Relaxed structures from a DFT study of Co(iPr-dad) adsorbed on Al/Co-terminated CoAl(110)

They can include metastable forms and reference structures, such as a clean host or a free molecule. Learned potentials proposed many of the starting structures, and made any amorphous part.

A slab (Al56C8Co57H16N2, net moment 1.2 μB), relaxed in rev-vdW-DF2 with the first 56 atoms held:
139
Lattice="13.9062 0 0 -4.6354 11.472 0 0 0 25" pbc="T T F"
Al 0 0 6
Al 6.953 0 6
Co 4.635 0.819 6
Co 11.589 0.819 6
Al 2.318 1.639 6
Al 9.271 1.639 6
Co 0 2.458 6
Co 6.953 2.458 6
Al 4.635 3.278 6
Al 11.589 3.278 6
Co 2.318 4.097 6
Co 9.271 4.097 6
Al 0 4.917 6
Al 6.953 4.917 6
Co -2.318 5.736 6
Co 4.635 5.736 6
Al 2.318 6.555 6
Al 9.271 6.555 6
Co 0 7.375 6
Co 6.953 7.375 6
Al -2.318 8.194 6
Al 4.635 8.194 6
Co 2.318 9.014 6
Co 9.271 9.014 6
Al 0 9.833 6
Al 6.953 9.833 6
Co -2.318 10.653 6
Co 4.635 10.653 6
Al 3.477 0 8.007
Al 10.43 0 8.007
Co 1.159 0.819 8.007
Co 8.112 0.819 8.007
Al 5.794 1.639 8.007
Al 12.747 1.639 8.007
Co 3.477 2.458 8.007
Co 10.43 2.458 8.007
Al 1.159 3.278 8.007
Al 8.112 3.278 8.007
Co -1.159 4.097 8.007
Co 5.794 4.097 8.007
Al 3.477 4.917 8.007
Al 10.43 4.917 8.007
Co 1.159 5.736 8.007
Co 8.112 5.736 8.007
Al -1.159 6.555 8.007
Al 5.794 6.555 8.007
Co 3.477 7.375 8.007
Co 10.43 7.375 8.007
Al 1.159 8.194 8.007
Al 8.112 8.194 8.007
Co -1.159 9.014 8.007
Co 5.794 9.014 8.007
Al -3.477 9.833 8.007
Al 3.477 9.833 8.007
Co 1.159 10.653 8.007
Co 8.112 10.653 8.007
Al 6.958 0.006 10.044
Co 4.649 0.801 10.009
Co 11.589 0.817 9.991
Al 2.309 1.646 10.007
Al 9.274 1.641 10.012
Co -0.009 2.454 9.99
Co 6.959 2.46 9.987
Al 4.635 3.284 10.007
Al 11.582 3.273 10.014
Co 2.307 4.104 9.998
Co 9.27 4.098 9.991
Al -0.011 4.902 10.005
Al 6.956 4.92 10.016
Co 4.642 5.742 9.996
Co 11.58 5.737 9.982
Al 2.336 6.547 10.022
Al 9.268 6.557 10.01
Co -0.012 7.379 10.006
Co 6.954 7.379 9.995
Al 4.639 8.195 10.017
Co 2.311 9.042 9.983
Co 9.278 9.011 9.995
Al 6.958 9.834 10.017
Co -2.311 10.634 10.001
Co 4.635 10.656 9.996
Al 9.267 11.469 10.003
Al -2.316 8.201 10.05
Al -0.003 9.832 10.06
Co 1.13 0.804 11.924
Co 3.482 2.468 11.928
Co 10.423 2.452 11.942
Co -1.172 4.081 11.933
Co 5.793 4.106 11.937
Co 8.121 5.744 11.937
Co 10.402 7.356 11.95
Co 5.819 9.002 11.942
Co 8.129 10.66 11.937
Al 3.408 0.049 12.026
Co 8.14 0.855 11.953
Co 1.139 5.665 11.951
Al -1.193 6.534 12.037
Co 3.519 7.393 11.962
Al 1.209 8.1 11.959
Al 10.456 0 12.124
Al 12.737 1.639 12.141
Al 5.802 1.679 12.065
Al 1.156 3.238 12.127
Al 8.113 3.299 12.137
Al 3.483 4.921 12.111
Al 10.423 4.899 12.131
Al 5.811 6.549 12.141
Al 8.111 8.201 12.136
Al -3.482 9.819 12.113
Al 3.539 9.843 12.079
Co 1.125 10.671 12.118
Co -1.1 9.034 12.161
H 0.96 6.071 13.735
Co 1.979 9.206 13.812
C -0.649 9.879 14.031
N 0.639 10.546 13.99
C -0.561 8.478 14.327
N 0.707 7.991 14.55
H -1.468 10.438 14.499
H 6.347 0.731 14.639
H 3.884 1.42 14.572
H -1.435 7.953 14.718
C 0.915 6.6 14.805
H 3.062 6.895 14.841
H -1.147 5.867 14.996
C 5.558 0.088 15.065
C 2.284 6.376 15.428
C 4.369 0.964 15.452
H 2.53 5.304 15.451
C -0.2 5.88 15.555
H 0.091 4.832 15.715
H 3.61 0.407 16.024
H 2.428 10.3 16.033
H 4.731 1.786 16.088
C 1.503 10.846 16.29
H -0.369 6.351 16.537
H 2.298 6.768 16.457
H 0.782 10.124 16.705
H 6.389 0.109 17.069

A slab (Al56C8Co57H16N2, net moment 3.8 μB), relaxed in rev-vdW-DF2 with the first 56 atoms held:
139
Lattice="13.9062 0 0 -4.6354 11.472 0 0 0 25" pbc="T T F"
Al 0 0 6
Al 6.953 0 6
Co 4.635 0.819 6
Co 11.589 0.819 6
Al 2.318 1.639 6
Al 9.271 1.639 6
Co 0 2.458 6
Co 6.953 2.458 6
Al 4.635 3.278 6
Al 11.589 3.278 6
Co 2.318 4.097 6
Co 9.271 4.097 6
Al 0 4.917 6
Al 6.953 4.917 6
Co -2.318 5.736 6
Co 4.635 5.736 6
Al 2.318 6.555 6
Al 9.271 6.555 6
Co 0 7.375 6
Co 6.953 7.375 6
Al -2.318 8.194 6
Al 4.635 8.194 6
Co 2.318 9.014 6
Co 9.271 9.014 6
Al 0 9.833 6
Al 6.953 9.833 6
Co -2.318 10.653 6
Co 4.635 10.653 6
Al 3.477 0 8.007
Al 10.43 0 8.007
Co 1.159 0.819 8.007
Co 8.112 0.819 8.007
Al 5.794 1.639 8.007
Al 12.747 1.639 8.007
Co 3.477 2.458 8.007
Co 10.43 2.458 8.007
Al 1.159 3.278 8.007
Al 8.112 3.278 8.007
Co -1.159 4.097 8.007
Co 5.794 4.097 8.007
Al 3.477 4.917 8.007
Al 10.43 4.917 8.007
Co 1.159 5.736 8.007
Co 8.112 5.736 8.007
Al -1.159 6.555 8.007
Al 5.794 6.555 8.007
Co 3.477 7.375 8.007
Co 10.43 7.375 8.007
Al 1.159 8.194 8.007
Al 8.112 8.194 8.007
Co -1.159 9.014 8.007
Co 5.794 9.014 8.007
Al -3.477 9.833 8.007
Al 3.477 9.833 8.007
Co 1.159 10.653 8.007
Co 8.112 10.653 8.007
Al 0.002 0.007 10.01
Co 4.63 0.819 9.992
Co 11.58 0.841 10.006
Al 2.314 1.64 10.027
Co -0.004 2.461 10.003
Co 6.968 2.472 10.031
Al 4.626 3.272 10
Co 2.326 4.087 10.014
Co 9.261 4.085 10.02
Al 0.004 4.911 10.009
Al 6.965 4.947 9.984
Co -2.308 5.733 9.984
Co 4.636 5.724 10.002
Al 2.319 6.546 10.017
Al 9.282 6.568 9.99
Co -0.001 7.367 9.99
Co 6.954 7.388 9.987
Al -2.314 8.195 10.015
Al 4.633 8.186 10.005
Co 2.317 9 9.987
Co 9.278 9.022 9.995
Al -0.005 9.82 9.997
Al 6.96 9.835 10.013
Co -2.318 10.656 9.992
Co 4.626 10.653 9.996
Al 2.321 11.452 10.014
Al 9.26 1.631 10.056
Al 11.575 3.271 10.054
Co 1.153 0.814 11.945
Co -1.132 4.117 11.949
Co 5.787 4.123 11.925
Co 1.159 5.712 11.937
Co 8.134 5.8 11.894
Co 3.487 7.355 11.936
Co 10.424 7.381 11.933
Co -1.143 9.01 11.934
Co 5.79 8.981 11.928
Co 1.135 10.582 11.913
Co 8.15 10.661 11.936
Co 8.158 0.713 12.049
Al 5.851 1.53 12.01
Co 3.537 2.471 12.031
Al 10.456 4.94 12.045
Al 12.729 1.653 12.128
Co 10.34 2.369 12.066
Al 1.177 3.266 12.141
Al -1.157 6.569 12.132
Al 5.799 6.556 12.131
Al 1.166 8.151 12.132
Al 8.114 8.223 12.137
Al -3.454 9.825 12.138
Al 3.473 9.779 12.122
Al 5.849 11.389 12.069
Al -1.163 11.461 12.105
Al 8.056 3.4 12.174
Al 3.471 4.927 12.205
N 9.044 2.706 13.66
Co 5.086 3.032 13.713
C 8.461 1.409 13.976
H 9.209 0.718 14.398
H 10.089 4.361 14.357
C 7.235 1.2 14.732
C 9.61 3.473 14.818
H 3.679 0.421 14.926
N 6.127 1.902 14.906
H 11.475 2.356 14.87
H 7.744 4.528 15.209
H 0.458 10.86 15.242
H 7.285 0.248 15.292
C 10.694 2.703 15.564
H 3.655 2.846 15.598
C 4.456 0.178 15.667
C 8.531 3.997 15.765
C 5.256 1.428 16.028
H 10.28 1.831 16.094
H 8.064 3.184 16.34
H 11.164 3.356 16.314
C 4.338 2.58 16.431
H 8.988 4.698 16.48
H -0.677 11.247 16.562
H 4.913 3.474 16.714
H 5.92 1.195 16.88
H 3.699 2.291 17.278

A slab (Al56C8Co57H16N2, net moment 1.2 μB), relaxed in rev-vdW-DF2 with the first 56 atoms held:
139
Lattice="13.9062 0 0 -4.6354 11.472 0 0 0 25" pbc="T T F"
Al 0 0 6
Al 6.953 0 6
Co 4.635 0.819 6
Co 11.589 0.819 6
Al 2.318 1.639 6
Al 9.271 1.639 6
Co 0 2.458 6
Co 6.953 2.458 6
Al 4.635 3.278 6
Al 11.589 3.278 6
Co 2.318 4.097 6
Co 9.271 4.097 6
Al 0 4.917 6
Al 6.953 4.917 6
Co -2.318 5.736 6
Co 4.635 5.736 6
Al 2.318 6.555 6
Al 9.271 6.555 6
Co 0 7.375 6
Co 6.953 7.375 6
Al -2.318 8.194 6
Al 4.635 8.194 6
Co 2.318 9.014 6
Co 9.271 9.014 6
Al 0 9.833 6
Al 6.953 9.833 6
Co -2.318 10.653 6
Co 4.635 10.653 6
Al 3.477 0 8.007
Al 10.43 0 8.007
Co 1.159 0.819 8.007
Co 8.112 0.819 8.007
Al 5.794 1.639 8.007
Al 12.747 1.639 8.007
Co 3.477 2.458 8.007
Co 10.43 2.458 8.007
Al 1.159 3.278 8.007
Al 8.112 3.278 8.007
Co -1.159 4.097 8.007
Co 5.794 4.097 8.007
Al 3.477 4.917 8.007
Al 10.43 4.917 8.007
Co 1.159 5.736 8.007
Co 8.112 5.736 8.007
Al -1.159 6.555 8.007
Al 5.794 6.555 8.007
Co 3.477 7.375 8.007
Co 10.43 7.375 8.007
Al 1.159 8.194 8.007
Al 8.112 8.194 8.007
Co -1.159 9.014 8.007
Co 5.794 9.014 8.007
Al -3.477 9.833 8.007
Al 3.477 9.833 8.007
Co 1.159 10.653 8.007
Co 8.112 10.653 8.007
Al 6.956 0.004 10.015
Al 13.897 0.006 10.008
Co 4.638 0.82 9.99
Co 11.58 0.816 9.991
Al 2.313 1.645 10.009
Al 9.264 1.635 10.013
Co -0.012 2.464 10
Co 6.953 2.461 9.989
Al 4.638 3.281 10.015
Al 11.577 3.264 10.004
Co 2.324 4.103 9.998
Co 9.261 4.099 9.98
Al 0.017 4.907 10.024
Al 6.95 4.919 10.009
Co 4.636 5.74 9.996
Co 11.579 5.741 10.005
Al 2.322 6.554 10.017
Al 9.274 6.564 10.049
Co -0.007 7.401 9.982
Co 6.96 7.372 9.993
Al 4.641 8.195 10.016
Co 2.318 9.018 9.995
Co 9.282 8.996 10.004
Al 0.005 9.839 10.037
Al 6.95 9.83 10.005
Co -2.305 10.633 10.009
Co 4.635 10.651 9.99
Al -2.316 8.195 10.061
Co 1.156 0.827 11.932
Co 8.11 0.819 11.942
Co 10.414 2.443 11.933
Co 3.474 2.468 11.937
Co 5.803 4.107 11.937
Co 8.084 5.72 11.947
Co 3.502 7.364 11.942
Co 5.807 9.021 11.937
Co 8.083 10.641 11.926
Co -1.185 4.028 11.953
Al 10.394 4.899 12.031
Co 1.198 5.747 11.966
Al -1.108 6.464 11.964
Al -3.543 9.883 12.039
Co 1.174 10.684 11.953
Al 3.461 0.042 12.063
Al 10.42 0.001 12.141
Al 12.741 1.601 12.131
Al 5.796 1.663 12.121
Al 1.162 3.28 12.117
Al 8.105 3.264 12.131
Al 3.492 4.911 12.143
Al 5.794 6.563 12.138
Al 1.225 8.19 12.06
Al 8.104 8.182 12.107
Co -1.155 9.035 12.118
Al 3.5 9.837 12.118
Co 10.498 7.4 12.154
H -1.439 4.456 13.731
Co -0.317 7.543 13.835
C -2.928 8.321 13.966
N -1.606 8.923 14
C 10.996 6.911 14.264
H 0.463 10.708 14.252
H 10.184 8.924 14.43
N -1.653 6.389 14.531
H 10.108 6.435 14.686
C -1.487 4.997 14.8
H -2.012 10.832 14.805
H 0.665 5.235 14.865
H 10.332 4.331 14.967
C -1.415 9.936 15.083
C 0.054 10.318 15.203
C -0.134 4.74 15.444
H 0.084 3.663 15.476
C 11.273 4.313 15.537
H 0.662 9.441 15.49
H 11.528 3.257 15.702
H 0.183 11.096 15.969
H -2.995 9.195 16.431
C -1.918 9.407 16.433
H 11.107 4.793 16.515
H -0.124 5.138 16.472
H -1.383 8.483 16.705
H -1.727 10.16 17.21

A slab (Al56C8Co57H16N2, net moment 4.4 μB), relaxed in rev-vdW-DF2 with the first 56 atoms held:
139
Lattice="13.9062 0 0 -4.6354 11.472 0 0 0 25" pbc="T T F"
Al 0 0 6
Al 6.953 0 6
Co 4.635 0.819 6
Co 11.589 0.819 6
Al 2.318 1.639 6
Al 9.271 1.639 6
Co 0 2.458 6
Co 6.953 2.458 6
Al 4.635 3.278 6
Al 11.589 3.278 6
Co 2.318 4.097 6
Co 9.271 4.097 6
Al 0 4.917 6
Al 6.953 4.917 6
Co -2.318 5.736 6
Co 4.635 5.736 6
Al 2.318 6.555 6
Al 9.271 6.555 6
Co 0 7.375 6
Co 6.953 7.375 6
Al -2.318 8.194 6
Al 4.635 8.194 6
Co 2.318 9.014 6
Co 9.271 9.014 6
Al 0 9.833 6
Al 6.953 9.833 6
Co -2.318 10.653 6
Co 4.635 10.653 6
Al 3.477 0 8.007
Al 10.43 0 8.007
Co 1.159 0.819 8.007
Co 8.112 0.819 8.007
Al 5.794 1.639 8.007
Al 12.747 1.639 8.007
Co 3.477 2.458 8.007
Co 10.43 2.458 8.007
Al 1.159 3.278 8.007
Al 8.112 3.278 8.007
Co -1.159 4.097 8.007
Co 5.794 4.097 8.007
Al 3.477 4.917 8.007
Al 10.43 4.917 8.007
Co 1.159 5.736 8.007
Co 8.112 5.736 8.007
Al -1.159 6.555 8.007
Al 5.794 6.555 8.007
Co 3.477 7.375 8.007
Co 10.43 7.375 8.007
Al 1.159 8.194 8.007
Al 8.112 8.194 8.007
Co -1.159 9.014 8.007
Co 5.794 9.014 8.007
Al -3.477 9.833 8.007
Al 3.477 9.833 8.007
Co 1.159 10.653 8.007
Co 8.112 10.653 8.007
Al 6.959 0.002 10.008
Co 4.638 0.838 10.004
Co 11.583 0.811 9.978
Al 2.33 1.637 10.042
Al 9.268 1.638 10.015
Co 0.002 2.459 10.012
Co 6.953 2.461 9.997
Al 4.637 3.277 10.031
Al 11.58 3.279 10.008
Co 2.3 4.091 10.026
Co 9.272 4.094 9.998
Al -0.022 4.915 10.005
Al 6.959 4.915 10.014
Co -2.317 5.732 10.011
Co 4.647 5.734 9.984
Al 2.339 6.57 9.975
Al 9.271 6.554 10.015
Co 0.006 7.362 10.008
Co 6.954 7.371 9.994
Al -2.318 8.192 10.011
Al 4.642 8.197 10.016
Co 2.325 9.016 9.993
Co 9.267 9.014 9.992
Al 0.004 9.827 10.011
Al 6.953 9.828 10.01
Co -2.33 10.661 9.996
Co 4.638 10.652 9.992
Al -4.629 11.469 10.039
Co 8.112 0.809 11.938
Co 10.427 2.464 11.938
Co 5.819 4.105 11.947
Co 8.112 5.73 11.94
Co 1.184 5.752 11.918
Co 3.474 7.362 11.927
Co 10.431 7.373 11.935
Co -1.161 8.983 11.933
Co 5.805 9.012 11.941
Co 1.197 10.648 11.932
Co 8.087 10.63 11.94
Co 1.27 0.787 12.022
Al 12.701 1.61 12.019
Co -1.161 4.113 12.01
Al 3.509 4.905 12.041
Al 5.816 1.634 12.13
Co 3.487 2.412 12.064
Al 1.094 3.21 12.114
Al 8.121 3.271 12.134
Al 10.421 4.926 12.146
Al 5.8 6.564 12.132
Al 1.155 8.21 12.119
Al 8.117 8.179 12.136
Al -3.477 9.818 12.117
Al 3.493 9.818 12.135
Al -1.095 11.395 12.067
Al 5.781 11.467 12.127
Al -1.174 6.564 12.208
N 1.266 1.946 13.652
Co 0.293 4.872 13.723
C 2.621 2.361 13.968
H 13.449 0.981 14.3
H 3.256 1.585 14.43
C 2.838 3.638 14.632
H 2.566 6.628 14.602
N 1.986 4.633 14.741
C 0.422 1.444 14.789
H -3.134 11.026 14.904
H 3.837 3.738 15.077
H -0.651 3.31 15.155
C 2.386 5.896 15.418
C 1.123 0.339 15.577
H 0.286 6.473 15.593
C -0.103 2.531 15.726
H 4.546 5.608 15.658
H 1.968 0.735 16.163
C 1.187 6.385 16.231
H 0.696 3.007 16.309
C 3.651 5.818 16.263
H -4.219 11.349 16.28
H -0.826 2.084 16.427
H 3.811 6.793 16.745
H 1.383 7.382 16.65
H 3.568 5.055 17.053
H 0.957 5.691 17.055
